Relaxed structures: amorphous SiO2/HfO2 with an oxide layer of 75% Nb and 25% V

Each slab has the added oxide between SiO2 below and HfO2 above. Learned potentials melted, quenched and relaxed it. DFT then relaxed only its middle, for up to 12 steps.

A slab (Hf24Nb6O116Si24V2), relaxed in r2SCAN:
172
Lattice="10.5 0 0 0 10.5 0 0 0 30" pbc="T T F"
O 3.967 4.629 5.217
O 3.258 1.998 5.452
O 1.226 3.705 5.508
O 4.621 7.228 5.55
Si 2.859 3.557 5.812
O 6.643 5.344 5.88
Si 5.016 5.669 5.964
O 6.356 9.007 6.215
O 9.648 1.973 6.281
O 9.304 4.615 6.26
O 8.404 7.239 6.318
O 3.869 9.921 6.269
O 8.76 9.915 6.442
Si 10.417 3.417 6.491
Si 4.815 8.59 6.484
Si 8.084 5.656 6.645
Si 3.644 0.997 6.699
Si 7.81 8.662 6.847
Si 8.967 0.831 7.229
O 5.014 1.647 7.288
O 2.965 3.715 7.424
O 4.716 5.544 7.542
O 2.458 1.23 7.841
O 7.546 1.38 7.788
O 0.539 3.223 8.01
O 4.599 8.04 8.013
O 2.336 6.853 8.197
O 8.011 5.58 8.274
Si 6.07 1.26 8.435
Si 2.073 2.758 8.376
Si 3.93 6.607 8.44
O 9.85 0.458 8.524
O 7.625 8.585 8.48
O 5.637 10.237 8.803
O 10.43 6.488 8.997
O 0.984 8.976 9.089
Si 1.256 7.382 9.28
O 5.82 2.439 9.497
Si 8.978 5.87 9.576
Si 10.496 10.117 9.719
O 2.501 3.121 9.853
O 4.218 6.156 9.949
Si 7.963 8.525 10.053
Si 5.455 9.89 10.428
O 8.36 7.042 10.474
O 9.21 9.471 10.486
O 0.857 0.55 10.727
O 8.885 4.657 10.726
O 1.911 7.108 10.757
O 6.58 8.812 10.824
O 3.978 9.385 10.917
Si 5.713 2.273 11.093
Si 3.271 6.341 11.241
O 5.849 0.69 11.31
Si 2.863 3.382 11.397
O 4.32 2.778 11.71
O 6.941 3.088 11.679
O 2.875 4.922 11.849
Si 7.892 4.331 12.012
Si 0.893 1.296 12.178
O 1.665 2.708 12.19
O 4.173 7.186 12.304
Si 3.773 8.78 12.438
O 9.864 1.627 12.534
O 6.994 5.608 12.474
O 2.349 8.636 13.187
O 1.655 0.478 13.31
O 4.794 9.645 13.34
O 8.575 3.703 13.413
Si 8.986 2.086 13.79
O 7.36 8.258 13.947
O 7.903 0.957 14.082
Nb 6.529 6.586 14.064
O 10.008 9.678 14.345
Nb 1.31 9.535 14.549
O 0.52 7.378 14.578
Si 4.872 9.399 14.945
O 5.324 5.365 15.04
O 5.027 7.78 15.04
O 7.868 5.861 15.058
Hf 8.155 9.683 15.11
O 9.733 2.539 15.188
O 3.501 9.992 15.568
O 6.119 10.242 15.616
O 1.157 0.824 15.796
Hf 8.722 4.22 15.789
O 2.533 6.212 15.977
V 0.982 6.984 16.092
O 7.141 2.79 16.216
O 10.275 5.5 16.368
O 1.533 8.743 16.368
Nb 4.375 6.09 16.497
O 8.76 0.62 16.68
O 4.572 1.605 16.807
O 8.047 8.618 16.894
Nb 6.355 1.3 16.959
V 10.306 1.374 17.02
Hf 2.738 0.644 17.099
O 0.448 2.961 17.424
O 5.15 7.359 17.549
O 4.364 4.609 17.608
O 8.362 4.531 17.719
O 0.208 7.416 17.75
O 0.811 0.381 18.08
Nb 9.839 5.75 18.399
O 6.4 10.24 18.399
O 3.074 9.896 18.642
O 2.824 2.046 18.755
O 6.322 2.166 18.789
O 2.845 7.418 18.783
Nb 7.917 8.771 18.773
O 9.296 1.762 18.869
O 1.208 5.378 18.915
Hf 1.21 8.744 19.023
O 8.714 6.91 19.196
O 9.73 9.33 19.222
Hf 1.219 3.395 19.299
Hf 4.709 3.561 19.322
Hf 4.639 8.404 19.271
Hf 7.977 3.443 19.476
O 6.547 7.98 19.706
O 9.778 4.284 19.813
O 6.311 4.453 19.897
O 3.01 4.275 20.137
Hf 9.765 0.55 20.425
Hf 6.291 0.708 20.436
Hf 2.569 6.256 20.423
Hf 2.886 0.738 20.453
O 7.923 10.069 20.535
O 1.197 10.146 20.563
O 4.606 10.071 20.575
O 1.064 7.517 20.729
O 0.998 2.143 20.846
O 4.55 2.107 20.846
O 4.246 7.299 20.871
O 7.91 2.095 20.96
O 2.714 0.908 22.56
O 6.21 0.91 22.558
O 9.709 0.907 22.555
O 2.713 6.158 22.559
O 6.207 6.158 22.56
O 9.712 6.157 22.556
O 2.715 3.435 22.751
O 6.208 3.436 22.753
O 9.713 3.433 22.751
O 2.714 8.684 22.752
O 6.209 8.686 22.75
O 9.711 8.685 22.751
Hf 0.964 2.319 23.039
Hf 4.461 2.318 23.043
Hf 7.96 2.319 23.04
Hf 0.962 7.57 23.037
Hf 4.462 7.568 23.041
Hf 7.961 7.57 23.04
Hf 2.713 4.904 24.142
Hf 6.21 4.904 24.144
Hf 9.713 4.905 24.139
Hf 2.714 10.154 24.143
Hf 6.212 10.155 24.142
Hf 9.712 10.157 24.14
O 4.465 0.949 24.518
O 7.964 0.949 24.515
O 0.958 0.95 24.513
O 0.959 6.199 24.509
O 4.462 6.197 24.517
O 7.963 6.196 24.51
O 0.965 3.757 24.566
O 4.46 3.754 24.574
O 7.961 3.755 24.566
O 0.964 9.009 24.564
O 4.462 9.006 24.57
O 7.961 9.007 24.566

A slab (Hf24Nb6O116Si24V2), relaxed in r2SCAN:
172
Lattice="10.5 0 0 0 10.5 0 0 0 30" pbc="T T F"
O 2.502 4.258 5.117
O 5.231 5.897 5.339
O 10.445 3.09 5.535
Si 3.899 4.96 5.767
O 7.493 2.953 5.961
O 7.966 6.501 5.996
Si 1.437 3.488 6.13
O 4.702 3.563 6.094
Si 9.06 3.06 6.476
Si 6.396 6.218 6.483
O 0.376 6.528 6.509
O 3.147 6.063 6.739
O 2.119 2.193 6.794
Si 6.14 3.351 6.843
Si 9.309 6.097 6.879
O 9.16 4.525 7.12
O 5.918 7.503 7.339
O 6.425 4.864 7.42
Si 1.668 5.991 7.429
O 9.197 1.808 7.509
O 1.319 4.409 7.49
O 5.834 2.175 7.913
O 5.696 10.062 8.078
O 3.481 0.656 8.159
Si 2.323 1.757 8.347
O 9.209 6.753 8.327
Si 6.169 8.598 8.498
Si 5.029 0.92 8.578
O 7.749 8.847 8.69
O 0.892 1.212 8.868
O 1.892 6.64 8.909
Si 9.854 1.72 8.992
O 2.894 2.745 9.52
Si 8.7 7.777 9.465
O 9.996 3.107 9.777
O 8.976 0.69 9.858
O 5.501 8.256 9.957
O 5.019 1.306 10.137
O 9.742 8.714 10.296
Si 1.845 6.188 10.457
O 7.935 6.893 10.556
Si 3.756 2.094 10.763
O 0.615 5.2 10.81
O 3.296 5.528 10.784
Si 9.489 10.161 10.991
Si 10.013 4.038 11.082
O 8.489 4.496 11.201
O 5.982 5.282 11.235
O 1.616 7.546 11.306
O 0.346 0.243 11.614
O 2.859 1.023 11.569
Si 7.515 5.726 11.594
Si 5.431 8.578 11.555
O 4.3 3.278 11.686
Si 4.49 4.884 11.674
O 5.748 10.145 11.893
O 3.971 8.201 12.07
O 8.388 10.129 12.186
Si 1.669 0.45 12.493
O 10.395 3.275 12.478
O 6.476 7.819 12.503
Si 2.467 8.066 12.575
Si 6.971 0.052 12.848
O 2.007 9.506 13.138
O 6.908 1.666 13.162
O 4.282 5.373 13.195
O 7.845 5.928 13.173
O 1.435 1.523 13.683
O 2.012 4.165 13.665
O 2.276 6.934 13.717
Si 0.85 3.032 13.769
Si 2.905 5.478 14.011
Nb 7.19 7.393 14.319
O 6.84 9.781 14.294
V 6.83 2.619 14.647
O 8.141 3.607 14.825
O 5.355 3.527 14.965
O 0.096 3.071 15.23
O 5.75 7.046 15.155
O 0.569 5.688 15.422
O 3.249 5.409 15.601
O 8.378 8.432 15.603
O 8.229 5.996 15.722
O 6.97 1.468 15.848
Nb 9.472 4.788 15.967
Nb 7.671 10.044 16.131
O 9.422 0.329 16.582
Nb 4.439 4.055 16.584
O 2.231 7.7 16.833
O 4.162 2.247 17.007
Nb 1.619 5.976 17.025
Nb 10.387 1.838 17.19
O 1.699 1.92 17.257
O 9.297 3.389 17.457
O 6.551 9.673 17.471
O 2.995 10.203 17.477
O 5.773 4.635 17.584
O 2.754 4.569 17.733
O 10.309 5.577 17.725
V 3.269 1.2 18.146
Hf 2.578 8.56 18.6
O 10.393 1.274 18.991
O 4.747 0.793 19.09
O 1.816 6.596 19.075
O 7.778 5.822 19.31
O 4.452 8.555 19.332
O 7.863 0.565 19.441
Hf 9.393 4.545 19.44
O 0.775 8.961 19.398
O 7.73 3.319 19.518
O 4.351 3.379 19.547
O 4.399 5.871 19.55
O 7.969 8.588 19.522
O 0.864 3.791 19.599
Hf 6.2 9.811 19.62
Hf 6.102 4.67 19.748
O 2.461 1.283 19.79
Hf 2.738 4.67 19.89
Hf 9.528 9.923 19.875
O 9.825 6.085 20.748
Hf 0.759 2.168 20.845
Hf 4.42 1.943 20.906
Hf 7.942 7.136 20.898
Hf 7.818 1.924 20.957
Hf 0.969 7.33 20.966
Hf 4.421 7.256 20.995
O 6.066 0.73 21.178
O 9.687 0.783 21.324
O 9.551 3.336 21.308
O 6.201 6.041 21.265
O 2.66 8.536 21.305
O 6.124 8.559 21.341
O 2.609 3.162 21.445
O 6.056 3.271 21.404
O 2.551 5.981 21.394
O 9.673 8.543 21.438
O 0.87 2.144 23.059
O 4.367 2.144 23.06
O 7.869 2.147 23.058
O 0.871 7.395 23.061
O 4.369 7.395 23.062
O 7.872 7.396 23.061
O 0.875 4.672 23.256
O 4.374 4.671 23.256
O 7.875 4.673 23.253
O 0.874 9.92 23.255
O 4.373 9.92 23.256
O 7.874 9.922 23.253
Hf 2.624 3.556 23.545
Hf 6.124 3.558 23.543
Hf 9.624 3.558 23.543
Hf 2.623 8.807 23.547
Hf 6.123 8.808 23.545
Hf 9.623 8.808 23.546
Hf 0.874 0.893 24.643
Hf 4.374 0.894 24.644
Hf 7.875 0.894 24.642
Hf 0.876 6.143 24.646
Hf 4.376 6.141 24.646
Hf 7.875 6.143 24.645
O 2.62 2.186 25.018
O 6.121 2.188 25.014
O 9.621 2.188 25.015
O 2.621 7.436 25.021
O 6.121 7.437 25.017
O 9.624 7.437 25.019
O 2.627 4.995 25.07
O 6.127 4.996 25.069
O 9.625 4.996 25.069
O 2.624 10.245 25.07
O 6.125 10.246 25.068
O 9.624 10.246 25.069

A slab (Hf24Nb6O116Si24V2), relaxed in r2SCAN:
172
Lattice="10.5 0 0 0 10.5 0 0 0 30" pbc="T T F"
O 4.016 4.548 5.355
O 9.2 5.596 5.427
O 5.059 8.904 5.436
O 1.372 5.433 5.474
O 3.246 7.139 5.534
O 6.581 5.103 5.561
O 7.426 7.683 5.6
O 5.934 2.507 5.719
O 7.062 10.428 5.673
O 8.515 2.015 5.822
O 2.529 9.743 5.813
Si 2.9 5.617 5.942
O 0.161 3.307 5.995
Si 5.436 4.038 6.026
Si 7.759 6.128 6.009
O 0.315 0.647 6.125
Si 0.003 4.905 6.148
Si 3.629 8.592 6.106
Si 6.535 8.962 6.102
Si 7.073 1.446 6.252
Si 9.963 1.967 6.525
Si 1.467 10.311 6.898
O 5.168 4.098 7.642
O 2.956 5.472 7.568
O 7.894 6.068 7.62
O 0.84 8.974 7.616
O 10.377 5.223 7.747
O 3.792 8.636 7.742
O 6.391 8.9 7.741
O 7.075 1.338 7.871
O 2.117 0.875 7.971
O 9.82 1.981 8.145
O 5.305 6.587 8.101
Si 4.356 5.309 8.366
O 4.625 1.343 8.45
Si 5.158 8.145 8.483
Si 9.157 5.873 8.6
Si 0.044 8.695 9.011
Si 6.096 1.598 9.113
O 9.658 7.346 9.075
Si 3.186 1.153 9.168
O 9.64 10.025 9.205
Si 9.79 1.109 9.495
O 6.496 3.045 9.753
O 8.65 4.857 9.762
O 4.043 5.269 9.937
O 5.085 8.283 10.072
O 3.196 2.465 10.15
O 1.09 8.595 10.232
O 3.053 10.392 10.177
O 6.124 0.503 10.313
O 0.605 1.482 10.386
O 8.566 1.464 10.472
Si 7.438 4.116 10.555
O 6.407 5.226 11.066
Si 2.103 9.469 11.119
Si 4.825 5.291 11.363
Si 4.656 8.219 11.636
Si 3.507 2.586 11.755
Si 5.828 0.446 11.897
O 8.043 3.444 11.906
O 3.093 8.492 11.894
Si 0.84 1.369 12.008
Si 8.439 1.891 12.045
O 4.16 4.027 12.141
O 4.59 1.448 12.232
O 4.769 6.695 12.175
O 1.313 10.337 12.236
O 5.519 9.414 12.341
O 2.04 2.37 12.438
O 7.22 0.944 12.667
O 9.889 1.58 12.725
O 8.155 2.552 14.51
O 8.194 9.362 14.612
O 0.422 3.587 14.833
Nb 7.992 0.613 15.171
O 5.771 3.675 15.21
O 7.914 5.453 15.172
O 2.753 7.519 15.207
O 10.06 7.545 15.163
O 5.962 8.044 15.196
O 2.407 1.629 15.251
V 7.455 3.811 15.478
Hf 7.942 7.503 15.492
V 1.578 3.077 15.799
O 2.764 4.349 16.124
Nb 1.075 7.986 16.052
Nb 4.399 7.779 16.158
O 6.587 0.726 16.313
O 1.21 9.757 16.418
O 5.104 6.037 16.523
O 9.113 0.798 16.562
O 4.026 9.613 16.735
Hf 4.611 4.161 16.78
Hf 2.748 0.612 16.951
O 7.603 3.323 17.105
O 0.984 2.377 17.323
O 4.126 2.156 17.373
O 7.98 7.666 17.387
O 0.727 7.275 17.76
O 3.591 7.285 17.945
Hf 7.663 1.341 18.049
O 5.172 4.209 18.814
O 2.44 1.079 19.013
O 7.312 10.099 19.026
O 9.363 1.469 19.196
O 9.734 4.13 19.162
O 9.665 9.13 19.244
Hf 0.637 2.52 19.314
O 2.434 3.665 19.315
Hf 7.798 8.017 19.341
O 2.33 9.035 19.279
O 6.143 1.794 19.39
Hf 4.159 2.366 19.397
O 5.727 8.14 19.39
Nb 0.663 7.961 19.549
Nb 3.955 7.703 19.701
O 7.453 6.048 20.068
O 2.009 6.673 20.215
O 9.794 6.752 20.282
Hf 5.966 4.801 20.587
Nb 9.246 4.948 20.681
O 4.385 6.105 20.724
Hf 6.255 0.141 20.77
Hf 9.401 0.072 20.792
O 4.248 0.901 20.841
Hf 2.573 4.897 20.834
Hf 2.439 10.417 20.799
O 0.726 1.15 20.903
O 4.249 3.617 21.226
O 7.726 3.847 21.211
O 0.631 4.017 21.2
O 7.757 8.978 21.234
O 3.959 8.921 21.254
O 0.718 9.059 21.265
O 7.794 1.082 21.39
O 2.455 4.917 22.887
O 5.957 4.918 22.886
O 9.456 4.917 22.886
O 2.454 10.169 22.899
O 5.957 10.168 22.896
O 9.454 10.168 22.901
O 2.456 2.388 23.086
O 5.953 2.389 23.087
O 9.454 2.389 23.087
O 2.455 7.643 23.091
O 5.954 7.641 23.09
O 9.455 7.642 23.091
Hf 0.705 3.503 23.368
Hf 4.205 3.502 23.37
Hf 7.703 3.504 23.369
Hf 0.705 8.756 23.383
Hf 4.206 8.755 23.381
Hf 7.705 8.755 23.382
Hf 2.455 0.919 24.481
Hf 5.954 0.917 24.48
Hf 9.453 0.921 24.482
Hf 2.454 6.164 24.473
Hf 5.954 6.164 24.473
Hf 9.454 6.163 24.473
O 0.704 4.868 24.843
O 4.206 4.868 24.843
O 7.707 4.869 24.843
O 0.705 2.065 24.898
O 4.203 2.062 24.901
O 7.702 2.064 24.899
O 0.705 7.309 24.902
O 4.203 7.308 24.903
O 7.702 7.309 24.901
O 0.706 10.123 24.858
O 4.209 10.12 24.855
O 7.703 10.122 24.857

A slab (Hf24Nb6O116Si24V2), relaxed in r2SCAN:
172
Lattice="10.5 0 0 0 10.5 0 0 0 30" pbc="T T F"
O 6.726 3.791 5.22
O 4.233 2.712 5.29
O 1.91 1.123 5.68
O 9.252 4.657 5.716
Si 5.255 3.833 5.905
O 4.84 5.424 5.884
O 0.233 6.815 6.033
O 0.331 9.541 6.055
Si 3.357 1.663 6.206
Si 7.985 3.82 6.248
O 4.16 0.255 6.434
O 8.543 8.26 6.509
O 8.288 2.269 6.567
Si 10.364 5.351 6.672
Si 10.164 8.204 6.668
Si 1.011 0.326 6.781
O 1.026 4.237 6.815
O 6.202 9.382 6.908
O 4.175 7.852 7.04
Si 4.406 6.244 7.25
Si 4.647 9.438 7.287
O 10.489 1.35 7.487
O 2.946 2.609 7.487
O 5.408 3.419 7.502
O 7.623 4.59 7.638
O 3.037 5.492 7.641
Si 7.622 9.087 7.562
Si 8.918 1.454 7.805
Si 2.288 4.052 7.816
O 8.337 10.475 7.899
O 1.908 10.267 8.005
O 9.9 5.67 8.204
O 10.433 8.205 8.283
Si 6.268 4.406 8.491
O 5.475 5.844 8.459
O 4.267 9.809 8.828
O 7.386 8.302 8.947
O 8.599 2.178 9.202
Si 10.288 6.881 9.21
Si 2.852 10.459 9.297
O 2.013 3.893 9.413
O 3.037 1.464 9.811
O 6.594 3.757 9.939
O 1.166 6.657 10.074
O 9.057 7.035 10.323
Si 7.708 2.668 10.438
Si 2.241 2.696 10.494
Si 7.672 7.912 10.47
O 2.196 9.67 10.535
O 0.788 2.22 10.99
O 7.047 1.321 11.065
O 6.308 7.256 11.118
O 3.678 6.554 11.265
O 7.922 9.237 11.339
O 8.861 3.253 11.42
Si 2.044 6.601 11.438
O 3.124 3.15 11.753
Si 4.906 7.451 11.933
Si 7.871 0.214 11.955
O 9.424 0.702 11.965
Si 10.016 2.215 11.96
O 4.27 8.973 11.952
Si 2.678 9.313 12.028
O 1.514 5.427 12.403
O 1.809 7.944 12.367
O 5.14 1.649 13.143
O 2.107 10.214 13.229
O 5.051 4.463 13.312
O 7.261 0.166 13.447
O 10.421 2.579 13.478
Nb 3.954 3.171 13.482
O 5.151 7.172 13.509
O 7.797 2.767 13.758
Si 1.285 5.079 13.956
O 10.166 4.969 14.186
O 10.039 7.762 14.227
O 2.3 3.9 14.395
Nb 0.768 9.193 14.36
Nb 6.459 1.615 14.463
Nb 9.303 3.224 14.912
O 7.21 6.491 15.045
Si 5.671 6.971 15.017
O 1.719 6.228 15.111
O 10.2 10.469 15.062
O 4.707 2.489 15.408
Hf 9.111 6.535 15.501
O 4.666 5.853 15.734
O 6.572 0.257 15.87
O 5.413 8.309 15.92
O 1.566 9.055 15.969
O 10.321 2.273 16.137
O 7.572 2.744 16.081
O 9.405 4.64 16.409
Nb 2.968 5.751 16.481
O 2.185 1.229 16.621
Hf 0.583 0.182 16.962
O 9.167 7.67 17.04
V 5.79 9.72 16.963
Hf 3.753 2.183 17.197
O 2.523 4.039 17.172
O 4.594 0.292 17.49
Hf 0.351 3.625 17.673
O 2.946 7.035 17.726
O 9.213 0.22 17.905
Nb 7.36 3.355 17.879
O 5.512 2.851 18.103
O 7.001 9.426 18.115
O 7.079 5.081 18.225
O 0.474 5.376 18.541
O 9.153 3.102 18.58
O 0.568 9.234 18.625
O 0.715 1.808 18.721
Hf 9.005 8.699 18.708
O 4.831 8.664 18.89
O 4.795 5.777 19.075
V 4.026 7.241 19.315
O 3.417 2.384 19.381
O 7.274 2.023 19.48
Hf 9.174 1.234 19.604
O 7.662 7.517 19.742
Hf 5.358 2.203 20.118
O 8.254 10.025 20.228
Hf 6.656 5.714 20.273
Hf 6.408 9.117 20.342
O 8.493 5.029 20.392
Hf 10.344 5.499 20.387
O 2.698 7.477 20.366
Hf 1.45 9.072 20.444
O 2.64 0.103 20.513
Hf 1.774 1.867 20.481
O 10.46 7.513 20.806
O 5.435 0.33 20.867
O 0.135 0.485 20.895
O 0.465 3.646 20.868
O 5.549 3.975 20.91
O 5.394 7.355 20.927
O 6.666 2.114 22.55
O 1.412 9.102 22.548
O 6.662 9.107 22.546
O 1.417 2.111 22.551
O 1.414 5.602 22.552
O 6.665 5.604 22.552
O 9.387 2.106 22.744
O 9.387 5.604 22.748
O 4.134 9.1 22.744
O 9.386 9.106 22.738
O 4.139 2.104 22.75
O 4.137 5.602 22.751
Hf 0 0.355 23.03
Hf 5.248 0.352 23.032
Hf 0.003 3.855 23.034
Hf 5.253 3.854 23.038
Hf -0.001 7.354 23.031
Hf 5.248 7.352 23.034
Hf 2.664 2.101 24.138
Hf 7.915 2.103 24.134
Hf 2.663 5.599 24.139
Hf 7.914 5.604 24.137
Hf 2.662 9.098 24.135
Hf 7.914 9.104 24.13
O 1.366 0.356 24.504
O 6.617 0.358 24.503
O 1.37 3.854 24.512
O 6.62 3.857 24.513
O 1.366 7.351 24.507
O 6.618 7.359 24.505
O 3.807 0.346 24.557
O 9.059 0.352 24.555
O 3.812 3.85 24.564
O 9.062 3.853 24.558
O 3.808 7.351 24.562
O 9.059 7.357 24.556

A slab (Hf24Nb6O116Si24V2), relaxed in r2SCAN:
172
Lattice="10.5 0 0 0 10.5 0 0 0 30" pbc="T T F"
O 2.177 1.953 5.006
O 4.917 3.121 5.268
O 10.025 1.533 5.424
O 7.594 2.522 5.521
O 1.139 9.95 5.526
O 7.888 10.375 5.653
Si 1.027 1.058 5.785
Si 3.613 2.255 5.779
O 4.228 0.771 5.953
Si 8.544 1.323 6.069
Si 6.32 3.353 6.105
O 6.665 4.953 6.113
O 7.317 7.693 6.051
O 0.892 7.412 6.265
O 9.104 5.886 6.386
O 3.289 8.769 6.404
O 0.946 4.78 6.607
Si 1.653 8.799 6.573
Si 7.544 6.204 6.693
Si 7.343 9.203 6.654
Si 0.102 6.146 6.915
Si 4.272 9.977 6.923
O 5.803 9.532 7.045
O 3.107 3.1 7.079
O 1.308 1.248 7.39
O 6.145 2.661 7.584
Si 2.081 4.221 7.615
O 8.712 1.345 7.714
O 8.376 9.32 7.934
O 3.034 5.487 7.97
O 1.35 9.315 8.115
O 3.615 0.023 8.308
O 7.179 6.339 8.272
Si 2.012 0.276 8.502
O 10.498 6.438 8.495
Si 8.544 0.18 8.838
O 1.196 4.093 9.017
O 5.151 4.39 8.979
Si 5.873 2.979 9.125
Si 4.021 5.455 9.289
O 4.851 6.823 9.487
O 7.113 0.319 9.589
Si 0.252 5.298 9.646
Si 6.477 6.763 9.669
O 9.693 0.079 9.95
O 1.866 1.07 9.873
O 7.288 3.2 9.857
O 4.922 2.001 9.99
O 9.401 4.651 10.229
O 6.801 8.244 10.184
Si 7.934 4.336 10.796
O 3.466 4.992 10.752
O 7.02 5.691 10.784
Si 6.771 9.739 10.759
O 0.942 6.081 10.873
Si 1.908 1.592 11.4
O 5.368 10.236 11.379
Si 4.883 1.283 11.45
O 10.478 8.241 11.53
O 1.751 3.208 11.633
O 7.947 9.846 11.847
Nb 9.87 9.941 11.81
O 3.372 1.24 12.003
O 0.723 0.801 12.126
Si 2.695 4.46 12.05
O 8.005 3.679 12.283
Si 0.919 6.982 12.253
O 5.804 2.17 12.437
O 2.028 8.183 12.78
O 2.08 5.732 12.88
Si 7.044 2.785 13.258
O 3.532 3.982 13.443
O 10.343 6.732 13.505
O 9.625 10.047 13.699
O 7.802 1.551 13.97
O 4.348 8.266 14.346
O 6.489 3.859 14.365
V 2.691 8.213 14.368
O 0.746 4.555 14.646
Si 8.925 0.607 14.697
Nb 2.601 4.777 14.902
O 10.041 1.652 15.21
O 2.131 6.753 15.228
Nb 10.109 6.238 15.31
O 8.949 4.459 15.364
O 5.794 6.572 15.443
O 2.195 9.442 15.437
Nb 7.114 5.175 15.576
O 8.337 6.826 15.592
O 8.349 10.231 15.915
O 2.1 3.119 16.039
O 5.16 10.167 15.997
Hf 0.031 3.233 16.146
O 4.939 2.522 16.313
O 0.005 7.888 16.336
Nb 5.3 8.223 16.262
O 3.601 5.025 16.564
V 5.242 1.069 17.035
O 0.162 5.269 16.995
O 6.814 8.365 17.239
Hf 8.829 8.82 17.22
O 6.869 4.679 17.27
O 3.746 7.813 17.266
Hf 1.682 8.7 17.285
Hf 3.318 3.227 17.713
O 0.163 10.04 17.753
O 6.651 1.193 17.942
O 10.486 2.274 17.979
O 3.749 1.219 18.052
Hf 3.55 6.005 18.554
O 1.639 7.071 18.636
O 9.229 7.243 18.675
O 4.716 4.222 18.849
O 2.04 4.421 18.77
O 5.464 6.675 18.911
Hf 10.477 5.418 18.983
O 2.341 9.508 18.99
O 8.555 9.79 19.016
Nb 10.457 0.879 19.206
O 8.721 4.596 19.215
Hf 6.731 4.942 19.313
O 5.294 9.729 19.327
Hf 6.98 0.415 19.887
O 1.646 1.463 19.936
Hf 3.619 0.299 19.979
O 8.841 1.627 19.999
O 5.273 1.635 20.235
Hf 5.402 8.004 20.486
Hf 1.817 8.07 20.518
Hf 8.937 8.112 20.466
O 3.441 6.45 20.573
O 0.127 9.206 20.609
O 7.108 6.429 20.697
O 0.11 6.519 20.723
O 7.114 9.06 20.931
O 3.59 9.019 21.077
O 6.9 3.841 21.211
O 0.07 3.844 21.374
O 3.517 3.736 21.574
O 3.411 1.241 21.828
O 7.148 1.3 21.836
O 0.008 1.392 21.9
Hf 8.864 2.672 21.93
Hf 1.746 2.728 21.994
Hf 5.232 2.72 21.964
O 1.778 7.185 22.409
O 5.28 7.184 22.403
O 8.792 7.181 22.407
Hf 0.05 5.647 22.607
Hf 7.054 5.648 22.605
Hf 3.55 5.65 22.605
O 1.799 4.662 23.104
O 5.3 4.664 23.102
O 8.798 4.658 23.113
O 1.783 9.755 23.085
O 5.288 9.757 23.073
O 8.783 9.751 23.088
Hf 0.029 0.354 23.632
Hf 3.53 0.356 23.622
Hf 7.031 0.355 23.634
O 1.788 1.692 23.787
O 5.287 1.692 23.79
O 8.79 1.688 23.805
Hf 1.786 8.087 24.214
Hf 5.286 8.092 24.209
Hf 8.789 8.084 24.215
O 3.539 6.837 24.346
O 7.04 6.839 24.343
O 0.04 6.833 24.352
O 0.035 9.274 24.934
O 3.542 9.278 24.925
O 7.029 9.277 24.934
